Relaxed point defects in GeCu2S2Se (Cc)

Each is one defect in a periodic cell, named by the atoms that it adds and removes. Nearby atoms may have rearranged, and its site needn't be the most stable one. Unless it was free, the lattice is the bulk crystal's, which may come from another functional.

Cu in place of one S atom (Cu17Ge8S15Se8, charge -4, atomic moments summing to 0.7 μB), loosely relaxed in r2SCAN+rVV10:
48
Lattice="5.3604 -5.6724 -6.2168 5.3604 5.6724 -6.2168 7.6472 -5.6724 6.1831" pbc="T T T"
S 9.713 -0.907 -9.34
Ge 11.86 -1 -8.69
Cu 8.661 0.958 -8.628
Cu 8.627 -2.738 -8.495
S 8.154 0.848 -6.423
S 11.691 -4.805 -6.312
Se 11.794 -0.971 -6.298
S 8.583 -2.986 -6.249
S 14.864 -2.778 -6.167
Ge 7.096 -4.724 -5.811
Ge 13.779 -4.64 -5.631
Cu 10.694 -2.964 -5.452
Cu 7.5 -1.132 -5.505
Cu 7.345 2.759 -5.505
Cu 17.292 -6.239 -5.401
Ge 10.272 0.959 -5.365
Se 7.592 -4.671 -3.28
Se 4.372 0.998 -3.276
S 14.209 -8.216 -3.247
Se 13.998 -4.63 -3.239
S 10.844 -2.774 -3.177
S 7.676 -0.906 -3.161
S 7.599 2.834 -3.197
S 10.827 -6.637 -3.115
S 4.392 -2.818 -2.932
Cu 9.901 -4.693 -2.413
Ge 3.284 -0.948 -2.434
Ge 9.817 -0.916 -2.425
Cu 6.632 0.946 -2.371
Se 11.191 1.113 -2.435
Cu 6.58 -2.695 -2.284
Cu 12.935 -2.674 -2.266
Cu 9.652 -8.352 -2.229
Ge 12.896 -6.666 -2.106
Cu 12.658 -9.981 -0.547
S 9.746 -4.646 -0.133
S 6.33 -3.007 -0.036
S 12.867 -2.463 -0.024
Se 3.278 -0.981 -0.018
Se 9.626 -1.035 0.02
Se 12.855 -7.653 0.122
Ge 12.115 -4.685 0.153
Cu 8.757 -6.406 0.812
Cu 8.427 -3.085 0.809
Cu 5.618 -1.076 0.842
Cu 11.237 -9.189 1.306
S 8.787 -6.63 3.076
Cu 8.163 -4.56 3.275

Cu in place of one Se atom (Cu17Ge8S16Se7, charge -1), loosely relaxed in r2SCAN+rVV10:
48
Lattice="5.3604 -5.6724 -6.2168 5.3604 5.6724 -6.2168 7.6472 -5.6724 6.1831" pbc="T T T"
S 9.599 -0.899 -9.328
Ge 11.743 -1.034 -8.721
Cu 8.713 1.054 -8.6
Cu 8.4 -2.636 -8.513
S 15.067 -2.833 -6.25
S 8.495 -2.739 -6.254
Se 11.88 -0.979 -6.253
S 8.543 1.011 -6.292
S 11.792 -4.669 -6.226
Cu 5.441 -1.174 -6.131
Ge 7.445 -4.616 -5.6
Ge 10.698 1.073 -5.631
Ge 13.92 -4.634 -5.529
Cu 10.632 -2.884 -5.421
Cu 7.404 2.766 -5.428
Cu 7.859 -0.861 -5.299
S 10.846 -6.666 -3.17
S 10.778 -2.848 -3.154
S 4.338 -2.736 -3.178
Se 10.794 1.034 -3.165
Se 14.017 -4.765 -3.113
Se 7.611 -4.68 -3.149
S 7.49 -0.902 -3.098
S 7.516 2.837 -3.148
Se 4.264 1.111 -3.016
Ge 9.659 -1.03 -2.511
Ge 3.145 -0.94 -2.497
Cu 9.623 -8.335 -2.306
Ge 12.929 -6.996 -2.254
Cu 9.96 -4.787 -2.316
Cu 12.896 -2.765 -2.289
Cu 6.435 -2.737 -2.317
Cu 6.572 0.978 -2.279
S 12.974 -10.421 -0.108
S 6.502 -2.825 -0.075
Se 9.734 -0.99 -0.063
S 9.878 -4.772 -0.047
S 12.936 -2.836 -0.019
Se 3.274 -0.98 -0.03
Cu 8.661 -3.028 0.618
Ge 12.087 -4.85 0.653
Cu 8.866 -6.573 0.797
Cu 5.615 -0.939 0.788
Cu 12.024 -0.949 0.809
Cu 11.728 -8.869 0.863
S 8.703 -2.918 2.866
S 8.654 -6.672 3.062
Cu 7.782 -4.722 3.826

Cu in place of one Se atom (Cu17Ge8S16Se7, charge -3), loosely relaxed in r2SCAN+rVV10:
48
Lattice="5.3604 -5.6724 -6.2168 5.3604 5.6724 -6.2168 7.6472 -5.6724 6.1831" pbc="T T T"
S 9.649 -0.892 -9.262
Cu 8.454 -2.671 -8.553
Ge 11.796 -1.043 -8.622
Cu 8.686 1.017 -8.512
Cu 5.943 -0.494 -6.481
S 7.779 0.753 -6.428
S 11.75 -4.595 -6.273
S 8.561 -2.84 -6.286
Se 11.897 -0.85 -6.245
Ge 7.491 -4.667 -5.573
Ge 13.879 -4.567 -5.609
Cu 7.233 2.729 -5.462
Cu 10.668 -2.759 -5.418
Cu 17.433 -6.461 -5.324
Cu 8.081 -1.03 -5.191
S 10.844 -6.652 -3.235
Se 14.009 -4.743 -3.242
S 7.551 2.862 -3.197
Se 7.63 -4.68 -3.135
S 4.356 -2.814 -3.096
S 10.792 -2.823 -3.148
S 7.599 -0.876 -3.051
Se 10.899 1.017 -3.115
Se 4.283 1.051 -3.048
Ge 3.176 -0.995 -2.476
Ge 9.765 -0.954 -2.452
Cu 9.682 -8.377 -2.352
Ge 12.913 -6.967 -2.295
Cu 9.998 -4.78 -2.319
Cu 12.911 -2.769 -2.291
Cu 6.497 -2.708 -2.34
Cu 6.607 1.015 -2.318
S 13.021 -10.33 -0.081
S 9.738 -8.472 -0.073
S 9.789 -4.738 -0.059
S 6.687 -2.693 -0.113
S 12.75 -2.721 -0.019
Se 3.255 -1.088 -0.014
Se 9.792 -0.895 -0.005
Ge 5.11 -4.294 0.443
Ge 11.974 -4.83 0.563
Cu 8.751 -2.924 0.661
Cu 5.606 -0.917 0.703
Cu 8.864 -6.588 0.795
Cu 11.679 -8.895 0.94
S 8.726 -2.915 2.894
S 8.693 -6.677 3.069
Cu 7.835 -4.741 3.858

Cu in place of one Ge atom (Cu17Ge7S16Se8, charge -3), loosely relaxed in r2SCAN+rVV10:
48
Lattice="5.3604 -5.6724 -6.2168 5.3604 5.6724 -6.2168 7.6472 -5.6724 6.1831" pbc="T T T"
S 9.666 -0.938 -9.328
Ge 11.823 -0.947 -8.693
Cu 8.528 -2.677 -8.451
Cu 8.767 0.958 -8.49
S 15.037 -2.8 -6.286
S 11.801 -4.712 -6.222
S 8.609 -2.837 -6.232
Se 5.377 -1.059 -6.22
Se 11.893 -0.999 -6.199
S 8.539 0.96 -6.227
Cu 7.393 -4.604 -5.63
Ge 13.944 -4.627 -5.631
Ge 10.682 1.04 -5.627
Cu 10.674 -2.933 -5.426
Cu 7.712 -0.985 -5.406
Cu 7.457 2.776 -5.435
S 10.785 -6.644 -3.151
Se 7.597 -4.7 -3.191
Se 14.071 -4.681 -3.153
S 4.299 -2.85 -3.177
Se 10.84 0.978 -3.169
S 10.782 -2.864 -3.13
S 7.483 -0.963 -3.125
Se 4.302 1.002 -3.106
S 7.517 2.846 -3.14
Ge 12.92 -6.758 -2.498
Ge 9.627 -1.059 -2.519
Cu 9.642 -8.424 -2.35
Cu 9.843 -4.77 -2.32
Cu 6.41 -2.806 -2.315
Cu 12.896 -2.714 -2.311
Ge 3.194 -1.088 -2.347
Cu 6.622 0.951 -2.288
S 12.911 -10.378 -0.08
Se 9.751 -1.015 -0.056
S 9.752 -4.71 -0.036
S 6.483 -2.829 -0.036
S 12.979 -2.771 -0.034
Se 3.247 -0.937 0
Ge 11.902 -4.631 0.609
Cu 11.789 -8.661 0.737
Cu 8.864 -6.576 0.825
Cu 8.592 -2.954 0.782
Cu 5.538 -0.953 0.767
Cu 12.1 -0.879 0.803
S 8.718 -2.865 3.045
S 8.711 -6.632 3.089
Cu 7.809 -4.731 3.931

Cu in place of one Ge atom (Cu17Ge7S16Se8, charge -2, atomic moments summing to 0.9 μB), loosely relaxed in r2SCAN+rVV10:
48
Lattice="5.3604 -5.6724 -6.2168 5.3604 5.6724 -6.2168 7.6472 -5.6724 6.1831" pbc="T T T"
S 9.655 -0.928 -9.336
Ge 11.818 -0.959 -8.719
Cu 8.532 -2.673 -8.458
Cu 8.762 0.965 -8.485
S 15.059 -2.809 -6.272
S 11.808 -4.717 -6.233
S 8.625 -2.823 -6.237
Se 5.373 -1.053 -6.225
Se 11.9 -0.983 -6.235
S 8.557 0.96 -6.223
Cu 7.416 -4.567 -5.609
Ge 13.947 -4.63 -5.624
Ge 10.694 1.047 -5.617
Cu 10.697 -2.924 -5.441
Cu 7.708 -0.986 -5.404
Cu 7.461 2.771 -5.443
S 10.78 -6.638 -3.153
Se 7.575 -4.676 -3.187
Se 14.074 -4.685 -3.152
S 10.775 -2.869 -3.153
S 4.304 -2.844 -3.165
S 7.523 2.841 -3.15
S 7.491 -0.956 -3.13
Se 4.299 1.001 -3.121
Se 10.828 0.987 -3.148
Ge 12.912 -6.753 -2.499
Ge 9.632 -1.06 -2.513
Ge 3.184 -1.08 -2.362
Cu 9.634 -8.405 -2.33
Cu 9.836 -4.761 -2.325
Cu 6.408 -2.782 -2.294
Cu 12.885 -2.725 -2.322
Cu 6.616 0.951 -2.297
S 12.936 -10.397 -0.051
S 9.745 -4.721 -0.045
S 6.496 -2.823 -0.025
S 12.983 -2.784 -0.047
Se 9.74 -1.023 -0.045
Se 3.246 -0.937 -0.017
Ge 11.896 -4.633 0.6
Cu 11.802 -8.691 0.752
Cu 8.856 -6.588 0.818
Cu 8.597 -2.978 0.811
Cu 5.535 -0.95 0.769
Cu 12.078 -0.896 0.789
S 8.698 -6.636 3.083
S 8.715 -2.878 3.075
Cu 7.788 -4.748 3.945

Ge in place of one S atom (Cu16Ge9S15Se8, charge -2), loosely relaxed in r2SCAN+rVV10:
48
Lattice="5.3604 -5.6724 -6.2168 5.3604 5.6724 -6.2168 7.6472 -5.6724 6.1831" pbc="T T T"
S 12.899 -2.822 -9.332
S 9.643 -0.895 -9.207
Ge 11.817 -0.978 -8.688
Cu 8.594 -2.784 -8.525
Cu 8.616 0.96 -8.445
S 11.776 -4.751 -6.256
S 8.78 -2.813 -6.257
S 14.97 -2.856 -6.213
Se 11.935 -0.92 -6.241
S 8.33 0.959 -6.185
Ge 7.453 -4.524 -5.668
Ge 10.53 1.034 -5.666
Ge 13.863 -4.674 -5.564
Cu 7.589 -1.07 -5.484
Cu 10.86 -2.887 -5.406
Cu 7.364 2.864 -5.416
Cu 17.252 -6.174 -5.259
S 7.538 -0.945 -3.168
Se 4.384 0.984 -3.224
Se 10.824 1.003 -3.231
S 10.846 -6.698 -3.117
Se 7.674 -4.655 -3.138
Se 13.961 -4.7 -3.065
S 10.862 -2.819 -3.141
S 4.296 -2.838 -2.949
Ge 9.672 -1.034 -2.522
Ge 12.966 -6.891 -2.365
Cu 9.984 -4.752 -2.357
Ge 3.218 -0.949 -2.442
Cu 9.654 -8.427 -2.272
Cu 6.474 -2.729 -2.317
Cu 6.621 0.931 -2.311
Cu 12.924 -2.64 -2.174
Ge 12.85 -10.161 -0.359
S 9.891 -4.691 -0.09
Se 9.669 -1.018 -0.068
Se 12.942 -7.45 0.003
S 6.424 -2.873 -0.042
Se 3.309 -0.926 0.012
S 12.897 -2.364 0.068
Ge 12.215 -4.606 0.293
Cu 8.562 -3.071 0.652
Cu 8.971 -6.502 0.783
Cu 5.611 -0.978 0.837
Cu 11.409 -9.223 1.216
S 8.849 -2.795 2.868
S 8.744 -6.649 3.032
Cu 7.85 -4.66 3.562

Ge in place of one Se atom (Cu16Ge9S16Se7, charge -2), loosely relaxed in r2SCAN+rVV10:
48
Lattice="5.3604 -5.6724 -6.2168 5.3604 5.6724 -6.2168 7.6472 -5.6724 6.1831" pbc="T T T"
S 9.612 -0.965 -9.313
Ge 11.756 -1.056 -8.709
Cu 8.464 -2.739 -8.504
Cu 8.685 0.909 -8.495
S 11.831 -4.711 -6.277
Se 11.888 -0.976 -6.253
S 8.627 -2.831 -6.232
S 8.566 0.931 -6.214
Ge 5.461 -1.151 -6.069
Ge 7.455 -4.62 -5.612
Ge 13.954 -4.595 -5.587
Cu 10.739 -2.941 -5.412
Cu 7.673 -0.934 -5.42
Cu 7.425 2.711 -5.435
S 10.794 -6.632 -3.185
Se 14.032 -4.718 -3.161
Se 10.829 1.008 -3.154
S 7.525 2.815 -3.152
Se 7.57 -4.676 -3.148
S 4.253 -2.885 -3.097
S 10.8 -2.86 -3.143
S 7.554 -0.954 -3.15
Se 4.292 1.01 -3.148
Ge 3.157 -1.025 -2.512
Ge 9.677 -1.046 -2.479
Cu 6.39 -2.709 -2.353
Cu 9.643 -8.378 -2.339
Ge 12.883 -6.775 -2.275
Cu 9.902 -4.765 -2.305
Cu 12.913 -2.747 -2.296
Cu 6.607 0.917 -2.339
S 9.746 -8.49 -0.067
S 6.507 -2.764 -0.086
S 12.962 -10.392 -0.035
S 9.719 -4.678 -0.041
S 12.947 -2.804 -0.024
Se 3.249 -1.005 -0.04
Se 9.784 -0.969 -0.009
Ge 11.925 -4.776 0.484
Ge 5.359 -4.564 0.584
Cu 11.811 -8.617 0.801
Cu 8.869 -6.596 0.788
Cu 8.589 -2.914 0.762
Cu 5.579 -0.918 0.777
Cu 12.087 -0.923 0.823
S 8.664 -2.83 3.018
S 8.658 -6.63 3.067
Cu 7.79 -4.714 3.907

Ge in place of one Cu atom (Cu15Ge9S16Se8, charge +3), loosely relaxed in r2SCAN+rVV10:
48
Lattice="5.3604 -5.6724 -6.2168 5.3604 5.6724 -6.2168 7.6472 -5.6724 6.1831" pbc="T T T"
S 9.599 -0.966 -9.344
Ge 11.689 -1.134 -8.632
Cu 8.469 -2.726 -8.523
Cu 8.717 0.902 -8.495
S 11.854 -4.695 -6.258
S 8.596 -2.801 -6.258
Se 11.9 -1.033 -6.201
S 8.528 0.949 -6.226
Ge 7.436 -4.596 -5.696
Ge 13.985 -4.61 -5.595
Ge 10.652 0.952 -5.589
Cu 10.689 -2.962 -5.429
Cu 7.646 -0.951 -5.422
Cu 7.423 2.719 -5.414
S 10.771 -6.632 -3.17
S 10.793 -2.88 -3.172
S 7.578 2.852 -3.155
Se 7.601 -4.741 -3.134
Se 14.072 -4.672 -3.146
S 4.257 -2.881 -3.119
S 7.523 -0.92 -3.141
Se 4.338 1.028 -3.145
Se 10.804 1.025 -3.144
Ge 12.907 -6.726 -2.514
Ge 9.756 -1.073 -2.443
Ge 3.125 -0.93 -2.439
Cu 9.661 -8.378 -2.275
Cu 9.925 -4.747 -2.292
Ge 6.403 -2.762 -2.311
Cu 12.885 -2.729 -2.326
Cu 6.656 0.976 -2.314
S 12.946 -10.397 -0.062
Se 12.99 -6.672 -0.056
S 12.985 -2.811 -0.068
S 9.766 -8.484 -0.023
S 9.711 -4.717 -0.038
S 6.471 -2.782 -0.02
Se 3.251 -1.005 -0.006
Se 9.787 -1.003 -0.016
Ge 11.85 -4.609 0.568
Cu 11.86 -8.635 0.801
Cu 8.866 -6.608 0.808
Cu 8.59 -2.938 0.772
Cu 5.574 -0.882 0.788
Cu 12.106 -0.942 0.799
S 8.659 -2.868 3.032
S 8.664 -6.645 3.064
Cu 7.763 -4.751 3.884

Ge in place of one Cu atom (Cu15Ge9S16Se8, charge +1), loosely relaxed in r2SCAN+rVV10:
48
Lattice="5.3604 -5.6724 -6.2168 5.3604 5.6724 -6.2168 7.6472 -5.6724 6.1831" pbc="T T T"
S 9.638 -0.972 -9.351
Ge 11.772 -1.018 -8.72
Cu 8.549 -2.754 -8.54
Cu 8.732 0.9 -8.539
S 8.638 -2.878 -6.283
S 15.098 -2.839 -6.268
Se 11.891 -1.053 -6.261
S 8.586 0.978 -6.271
S 11.865 -4.752 -6.242
Ge 14.003 -4.657 -5.609
Cu 7.735 -0.968 -5.586
Ge 10.692 0.929 -5.567
Ge 7.453 -4.607 -5.539
Cu 10.722 -2.991 -5.431
Cu 7.437 2.709 -5.416
S 7.694 -0.908 -3.306
Se 14.07 -4.712 -3.164
S 4.174 -2.87 -3.182
S 10.809 -2.922 -3.168
Se 4.316 0.961 -3.167
S 7.536 2.839 -3.157
S 10.748 -6.641 -3.116
Se 7.479 -4.588 -3.095
Se 10.826 0.988 -3.12
Ge 12.902 -6.753 -2.524
Ge 9.763 -1.097 -2.485
Ge 3.018 -1.032 -2.518
Cu 9.789 -4.752 -2.356
Cu 9.623 -8.413 -2.309
Cu 12.894 -2.776 -2.335
Cu 6.692 0.921 -2.334
Ge 5.911 -1.662 -1.786
Se 13.035 -6.71 -0.073
S 9.747 -4.771 -0.067
S 12.996 -2.839 -0.078
S 12.983 -10.412 -0.046
Se 3.214 -1.005 -0.026
Se 9.8 -1.042 -0.04
S 6.577 -2.942 0.176
Ge 11.879 -4.656 0.553
Cu 11.844 -8.655 0.742
Cu 8.842 -6.627 0.791
Cu 8.736 -3.009 0.837
Cu 5.574 -0.972 0.843
Cu 12.118 -0.958 0.787
S 8.558 -6.634 3.039
S 8.717 -2.87 3.082
Cu 7.766 -4.723 3.912

Ge in place of one Cu atom (Cu15Ge9S16Se8, charge +2, atomic moments summing to 0.8 μB), loosely relaxed in r2SCAN+rVV10:
48
Lattice="5.3604 -5.6724 -6.2168 5.3604 5.6724 -6.2168 7.6472 -5.6724 6.1831" pbc="T T T"
S 9.619 -0.958 -9.347
Ge 11.725 -1.104 -8.668
Cu 8.499 -2.724 -8.531
Cu 8.699 0.885 -8.496
S 8.609 -2.819 -6.27
S 11.833 -4.719 -6.245
Se 11.894 -1.014 -6.227
S 8.563 0.969 -6.237
Ge 7.454 -4.613 -5.671
Ge 13.97 -4.621 -5.607
Ge 10.675 0.969 -5.554
Cu 7.687 -0.945 -5.471
Cu 10.7 -2.952 -5.438
Cu 7.43 2.721 -5.42
Se 7.658 -4.786 -3.165
Se 14.05 -4.676 -3.15
S 4.093 -2.88 -3.184
S 10.797 -2.866 -3.174
S 7.63 -0.838 -3.202
S 7.535 2.822 -3.158
S 10.761 -6.636 -3.124
Se 4.329 0.998 -3.133
Se 10.832 1.02 -3.122
Ge 12.904 -6.729 -2.506
Ge 9.764 -1.051 -2.451
Ge 3.075 -0.969 -2.475
Cu 9.626 -8.402 -2.31
Cu 9.962 -4.726 -2.259
Ge 6.357 -2.708 -2.308
Cu 12.883 -2.727 -2.324
Cu 6.638 0.943 -2.296
S 9.733 -8.489 -0.056
S 12.987 -2.812 -0.066
S 12.959 -10.392 -0.043
Se 13.012 -6.674 -0.046
S 9.724 -4.728 -0.017
Se 3.248 -1.011 -0.041
Se 9.785 -1.01 -0.018
S 6.478 -2.815 0.116
Ge 11.864 -4.614 0.587
Cu 11.838 -8.622 0.751
Cu 8.855 -6.617 0.809
Cu 8.618 -2.955 0.799
Cu 5.548 -0.895 0.829
Cu 12.106 -0.94 0.794
S 8.609 -6.615 3.064
S 8.685 -2.851 3.056
Cu 7.779 -4.714 3.911
